Relaxed crystal structures

Ba2Co2O5 (I4/mmm), relaxed in r2SCAN:
{"group": "I4/mmm", "cell": {"a": 5.452, "c": 8.372}, "sites": [["Ba", "4c", 0, 0.5, 0], ["Co", "4e", 0, 0, 0.229], ["O", "2a", 0, 0, 0], ["O", "8f", 0.25, 0.25, 0.25]]}

BaCoO2 (C2/c), relaxed in r2SCAN:
{"group": "C2/c", "cell": {"a": 10.014, "b": 5.712, "c": 10.002, "beta": 113.2}, "sites": [["Ba", "4e", 0, 0.7345, 0.25], ["Ba", "4d", 0.25, 0.25, 0.5], ["Co", "8f", 0.1531, 0.2964, 0.1276], ["O", "4b", 0, 0.5, 0], ["O", "4c", 0.25, 0.25, 0], ["O", "8f", 0.3003, 0.5134, 0.2674]]}

Ba2Mn3CoAs4 (P42/nnm), relaxed in r2SCAN:
{"group": "P4_2/nnm", "origin": 1, "cell": {"a": 5.789, "c": 13.579}, "sites": [["Ba", "4e", 0.25, 0.25, 0.25], ["Co", "2a", 0, 0, 0], ["Mn", "2b", 0, 0, 0.5], ["Mn", "4c", 0, 0.5, 0], ["As", "8m", 0.2438, 0.2438, 0.8923]]}

Ba2Mn3CoAs4 (Ibam), relaxed in r2SCAN:
{"group": "Ibam", "cell": {"a": 13.326, "b": 11.669, "c": 5.848}, "sites": [["Ba", "8j", 0.2547, 0.3763, 0], ["Co", "4a", 0, 0, 0.25], ["Mn", "4b", 0.5, 0, 0.25], ["Mn", "8g", 0, 0.2483, 0.25], ["As", "8j", 0.1033, 0.119, 0], ["As", "8j", 0.8887, 0.3741, 0]]}

Ba2Mn3CoAs4 (C2/m), relaxed in r2SCAN:
{"group": "C2/m", "cell": {"a": 11.706, "b": 11.665, "c": 7.29, "beta": 113.95}, "sites": [["Ba", "2c", 0, 0, 0.5], ["Ba", "2d", 0, 0.5, 0.5], ["Ba", "4f", 0.25, 0.25, 0.5], ["Co", "4g", 0, 0.1317, 0], ["Mn", "4g", 0, 0.3703, 0], ["Mn", "8j", 0.2494, 0.1221, -0.0014], ["As", "4i", 0.1653, 0, 0.2017], ["As", "4i", 0.679, 0, 0.2227], ["As", "8j", 0.9286, 0.2489, 0.2186]]}

Ba2Mn3CoAs4 (C2/c), relaxed in r2SCAN:
{"group": "C2/c", "cell": {"a": 17.723, "b": 5.822, "c": 11.705, "beta": 131.03}, "sites": [["Ba", "8f", 0.2496, 0.0018, 0.1239], ["Mn", "4e", 0, 0.7307, 0.25], ["Mn", "8f", 0.0025, 0.2443, 0.0013], ["Co", "4e", 0, 0.2544, 0.25], ["As", "8f", 0.1055, 0.0041, 0.2369], ["As", "8f", 0.1099, 0.4899, 0.4858]]}
